Relaxed structures: CaAlSiN3

Films of CaAlSiN3 with (100) faces were cut to different thicknesses. Each has the bulk's composition, and bare surfaces. Indices refer to the conventional cell of the ordered crystal (P21). The in-plane lattice was held at the bulk's, and all atoms relaxed.

CaAlSiN3 (P21), relaxed in PBEsol:
{"group": "P2_1", "cell": {"a": 5.649, "b": 5.034, "c": 5.67, "beta": 119.6}, "sites": [["Al", "2a", 0.168, 0.9715, 0.6537], ["Ca", "2a", 0.1901, 0.5031, 0.0056], ["N", "2a", 0.1747, 0.6068, 0.5872], ["N", "2a", 0.2561, 0.0105, 0.0165], ["N", "2a", 0.4237, 0.1312, 0.5703], ["Si", "2a", 0.4846, 0.4744, 0.6508]]}

CaAlSiN3 (P21), relaxed in r2SCAN:
{"group": "P2_1", "cell": {"a": 5.647, "b": 5.043, "c": 5.662, "beta": 119.61}, "sites": [["Al", "2a", 0.1683, 0.971, 0.6528], ["Ca", "2a", 0.1904, 0.5024, 0.0058], ["N", "2a", 0.1739, 0.6083, 0.5836], ["N", "2a", 0.2604, 0.0084, 0.0166], ["N", "2a", 0.4214, 0.1329, 0.5673], ["Si", "2a", 0.4833, 0.4746, 0.6499]]}

CaAlSiN3 (P21), relaxed in r2SCAN+D3(BJ):
{"group": "P2_1", "cell": {"a": 5.628, "b": 5.025, "c": 5.643, "beta": 119.59}, "sites": [["Al", "2a", 0.1682, 0.9712, 0.6529], ["Ca", "2a", 0.19, 0.5021, 0.0058], ["N", "2a", 0.174, 0.6083, 0.584], ["N", "2a", 0.2596, 0.0088, 0.0164], ["N", "2a", 0.4214, 0.1327, 0.5675], ["Si", "2a", 0.4835, 0.4745, 0.6501]]}

The (100) surface of CaAlSiN3 (P21), 4.9 Å film, relaxed in HSE06:
12
Lattice="5.0346 0 0 0 5.662 0 0 0 16.2611" pbc="T T F"
Ca 2.565 5.35 6.218
N 3.019 3.059 6.637
N 0.196 5.151 6.774
Al 4.756 3.412 6.963
N 0.635 2.124 7.928
Si 2.41 2.376 8.095
Si 4.928 0.499 8.166
N 3.152 0.751 8.333
Al 2.239 5.125 9.299
N 2.713 3.386 9.487
N 0.502 5.478 9.624
Ca 0.048 3.187 10.043

The (100) surface of CaAlSiN3 (P21), 4.9 Å film, relaxed in PBEsol:
12
Lattice="5.0341 0 0 0 5.6696 0 0 0 16.2611" pbc="T T F"
Ca 2.56 5.362 6.206
N 3.008 3.107 6.661
N 0.209 5.186 6.733
Al 4.762 3.443 6.976
N 0.628 2.137 7.948
Si 4.928 0.498 8.149
Si 2.411 2.381 8.112
N 3.145 0.742 8.313
Al 2.245 5.105 9.285
N 2.726 3.363 9.528
N 0.491 5.441 9.6
Ca 0.043 3.187 10.055

The (100) surface of CaAlSiN3 (P21), 4.9 Å film, relaxed in r2SCAN:
12
Lattice="5.0426 0 0 0 5.6619 0 0 0 16.2611" pbc="T T F"
Ca 2.567 5.357 6.216
N 3.024 3.057 6.631
N 0.197 5.148 6.779
Al 4.765 3.407 6.951
N 0.637 2.123 7.924
Si 2.414 2.377 8.092
Si 4.935 0.498 8.169
N 3.158 0.752 8.337
Al 2.243 5.13 9.31
N 2.718 3.389 9.482
N 0.503 5.48 9.63
Ca 0.046 3.18 10.045

The (100) surface of CaAlSiN3 (P21), 4.9 Å film, relaxed in r2SCAN+D3(BJ):
12
Lattice="5.0247 0 0 0 5.6429 0 0 0 16.2611" pbc="T T F"
Ca 2.56 5.351 6.213
N 3.009 3.047 6.628
N 0.199 5.136 6.776
Al 4.749 3.397 6.949
N 0.632 2.118 7.927
Si 2.405 2.37 8.092
Si 4.917 0.496 8.169
N 3.145 0.747 8.334
Al 2.237 5.111 9.312
N 2.711 3.372 9.486
N 0.497 5.461 9.633
Ca 0.048 3.158 10.048

The (100) surface of CaAlSiN3 (P21), 9.8 Å film, relaxed in HSE06:
24
Lattice="5.0346 0 0 0 5.662 0 0 0 21.173" pbc="T T F"
N 3.02 2.946 6.496
Ca 2.513 5.273 6.474
Al 4.745 3.294 6.811
N 0.15 5.02 6.985
N 0.664 2.054 7.757
Si 2.402 2.384 7.993
Si 4.919 0.54 8.206
N 3.179 0.833 8.438
N 2.578 3.493 9.323
N 0.548 0.076 9.748
Ca 0.06 3.394 9.74
Al 2.385 5.312 9.72
N 3.065 0.012 11.425
Ca 2.578 2.357 11.433
Al 4.902 0.438 11.453
N 0.061 2.258 11.85
N 0.661 4.917 12.735
Si 2.402 5.21 12.967
Si 4.919 3.367 13.18
N 3.181 3.696 13.416
N 2.667 0.731 14.188
Al 2.227 2.456 14.362
Ca 5.03 0.477 14.699
N 0.503 2.804 14.677

The (100) surface of CaAlSiN3 (P21), 9.8 Å film, relaxed in PBEsol:
24
Lattice="5.0341 0 0 0 5.6696 0 0 0 21.173" pbc="T T F"
N 3.009 2.965 6.487
Ca 2.51 5.272 6.475
Al 4.747 3.298 6.799
N 0.166 5.028 6.969
N 0.66 2.056 7.762
Si 2.403 2.386 7.992
Si 4.919 0.533 8.201
N 3.173 0.823 8.424
N 2.583 3.487 9.337
N 0.543 0.061 9.747
Ca 0.062 3.394 9.733
Al 2.386 5.315 9.719
N 3.06 0.027 11.426
Ca 2.579 2.364 11.44
Al 4.903 0.443 11.454
N 0.066 2.271 11.836
N 0.656 4.935 12.749
Si 2.402 5.225 12.972
Si 4.92 3.372 13.181
N 3.177 3.702 13.411
N 2.683 0.73 14.204
Al 2.23 2.46 14.374
Ca 5.027 0.485 14.698
N 0.492 2.793 14.686

The (100) surface of CaAlSiN3 (P21), 9.8 Å film, relaxed in r2SCAN:
24
Lattice="5.0426 0 0 0 5.6619 0 0 0 21.173" pbc="T T F"
N 3.026 2.945 6.493
Ca 2.516 5.279 6.469
Al 4.755 3.289 6.8
N 0.153 5.013 6.99
N 0.667 2.049 7.75
Si 2.405 2.382 7.991
Si 4.928 0.538 8.206
N 3.186 0.832 8.44
N 2.576 3.493 9.322
N 0.551 0.079 9.749
Ca 0.057 3.39 9.736
Al 2.387 5.312 9.72
N 3.072 0.009 11.424
Ca 2.578 2.36 11.437
Al 4.908 0.438 11.453
N 0.054 2.258 11.851
N 0.664 4.918 12.733
Si 2.406 5.212 12.967
Si 4.927 3.368 13.182
N 3.189 3.701 13.423
N 2.674 0.737 14.183
Al 2.234 2.461 14.373
Ca 5.037 0.471 14.704
N 0.505 2.805 14.68

The (100) surface of CaAlSiN3 (P21), 9.8 Å film, relaxed in r2SCAN+D3(BJ):
24
Lattice="5.0247 0 0 0 5.6429 0 0 0 21.173" pbc="T T F"
N 3.011 2.935 6.493
Ca 2.509 5.274 6.468
Al 4.739 3.281 6.802
N 0.153 5.003 6.987
N 0.663 2.048 7.759
Si 2.397 2.378 7.995
Si 4.91 0.537 8.21
N 3.173 0.831 8.444
N 2.572 3.482 9.325
N 0.547 0.077 9.75
Ca 0.055 3.376 9.74
Al 2.38 5.296 9.722
N 3.06 0.011 11.423
Ca 2.567 2.355 11.433
Al 4.892 0.435 11.451
N 0.06 2.248 11.848
N 0.66 4.9 12.729
Si 2.398 5.193 12.963
Si 4.909 3.353 13.178
N 3.175 3.683 13.414
N 2.665 0.727 14.186
Al 2.227 2.45 14.371
Ca 5.021 0.457 14.705
N 0.499 2.795 14.68

The (100) surface of CaAlSiN3 (P21), 14.7 Å film, relaxed in HSE06:
36
Lattice="5.0346 0 0 0 5.662 0 0 0 26.0849" pbc="T T F"
Ca 2.511 5.31 6.415
N 3.012 2.995 6.554
Al 4.742 3.339 6.846
N 0.163 5.069 6.922
N 0.648 2.088 7.791
Si 2.395 2.386 8.036
Si 4.912 0.549 8.175
N 3.165 0.807 8.405
N 2.578 3.443 9.412
N 0.541 0.061 9.709
Al 2.382 5.291 9.699
Ca 0.054 3.355 9.823
N 3.073 0.019 11.396
Al 4.896 0.421 11.394
Ca 2.541 2.335 11.609
N 0.04 2.19 11.958
N 0.689 4.873 12.618
Si 2.403 5.212 12.915
Si 4.92 3.414 13.169
N 3.207 3.753 13.467
N 2.557 0.773 14.127
Ca 0.024 0.628 14.476
Al 2.378 2.543 14.691
N 0.555 2.944 14.689
Ca 2.571 5.27 16.261
N 3.058 2.902 16.376
Al 4.899 3.335 16.386
N 0.06 5.183 16.673
N 0.648 2.156 17.68
Si 2.394 2.414 17.91
Si 4.912 0.577 18.049
N 3.165 0.876 18.294
N 2.681 3.557 19.163
Al 2.224 5.287 19.239
N 0.495 5.631 19.531
Ca 5.029 3.316 19.67

The (100) surface of CaAlSiN3 (P21), 14.7 Å film, relaxed in PBEsol:
36
Lattice="5.0341 0 0 0 5.6696 0 0 0 26.0849" pbc="T T F"
Ca 2.509 5.312 6.406
N 3.001 3.019 6.553
Al 4.745 3.348 6.837
N 0.181 5.084 6.894
N 0.642 2.093 7.797
Si 2.395 2.386 8.037
Si 4.911 0.543 8.163
N 3.158 0.793 8.387
N 2.578 3.428 9.433
N 0.538 0.045 9.701
Al 2.384 5.287 9.694
Ca 0.056 3.352 9.824
N 3.068 0.029 11.392
Al 4.898 0.421 11.388
Ca 2.543 2.335 11.615
N 0.046 2.196 11.947
N 0.685 4.884 12.62
Si 2.403 5.22 12.917
Si 4.92 3.417 13.168
N 3.202 3.753 13.465
N 2.563 0.772 14.138
Ca 0.026 0.632 14.47
Al 2.38 2.546 14.697
N 0.551 2.938 14.693
Ca 2.573 5.285 16.261
N 3.055 2.922 16.384
Al 4.901 3.35 16.39
N 0.061 5.209 16.652
N 0.641 2.175 17.698
Si 2.394 2.424 17.922
Si 4.912 0.581 18.048
N 3.159 0.874 18.288
N 2.698 3.553 19.191
Al 2.228 5.289 19.248
N 0.483 5.618 19.532
Ca 5.026 3.325 19.679

The (100) surface of CaAlSiN3 (P21), 14.7 Å film, relaxed in r2SCAN:
36
Lattice="5.0426 0 0 0 5.6619 0 0 0 26.0849" pbc="T T F"
Ca 2.515 5.319 6.404
N 3.018 2.997 6.551
Al 4.753 3.336 6.835
N 0.169 5.065 6.923
N 0.651 2.085 7.784
Si 2.399 2.387 8.032
Si 4.92 0.548 8.172
N 3.172 0.807 8.404
N 2.579 3.443 9.41
N 0.543 0.062 9.708
Al 2.384 5.291 9.697
Ca 0.051 3.351 9.821
N 3.079 0.017 11.394
Al 4.902 0.419 11.392
Ca 2.542 2.339 11.61
N 0.035 2.187 11.961
N 0.692 4.869 12.612
Si 2.405 5.212 12.914
Si 4.927 3.413 13.171
N 3.213 3.756 13.473
N 2.556 0.777 14.124
Ca 0.021 0.624 14.475
Al 2.38 2.544 14.693
N 0.557 2.947 14.691
Ca 2.572 5.274 16.264
N 3.065 2.901 16.377
Al 4.906 3.334 16.388
N 0.058 5.182 16.675
N 0.651 2.157 17.681
Si 2.399 2.415 17.912
Si 4.92 0.577 18.053
N 3.173 0.878 18.301
N 2.69 3.56 19.162
Al 2.232 5.29 19.25
N 0.497 5.628 19.534
Ca 5.036 3.306 19.68

The (100) surface of CaAlSiN3 (P21), 14.7 Å film, relaxed in r2SCAN+D3(BJ):
36
Lattice="5.0247 0 0 0 5.6429 0 0 0 26.0849" pbc="T T F"
Ca 2.509 5.313 6.41
N 3.003 2.988 6.562
Al 4.736 3.329 6.847
N 0.169 5.057 6.925
N 0.646 2.084 7.803
Si 2.39 2.38 8.047
Si 4.903 0.547 8.183
N 3.158 0.801 8.414
N 2.574 3.427 9.426
N 0.541 0.059 9.715
Al 2.377 5.271 9.705
Ca 0.049 3.336 9.837
N 3.068 0.017 11.396
Al 4.885 0.416 11.394
Ca 2.531 2.331 11.618
N 0.036 2.176 11.966
N 0.69 4.851 12.61
Si 2.397 5.196 12.913
Si 4.91 3.401 13.172
N 3.202 3.745 13.475
N 2.548 0.777 14.119
Ca 0.019 0.622 14.467
Al 2.373 2.537 14.691
N 0.556 2.937 14.689
Ca 2.561 5.26 16.248
N 3.053 2.894 16.37
Al 4.89 3.325 16.38
N 0.062 5.169 16.659
N 0.646 2.152 17.671
Si 2.39 2.407 17.902
Si 4.902 0.573 18.038
N 3.158 0.869 18.282
N 2.682 3.539 19.16
Al 2.224 5.268 19.238
N 0.491 5.608 19.523
Ca 5.022 3.283 19.675
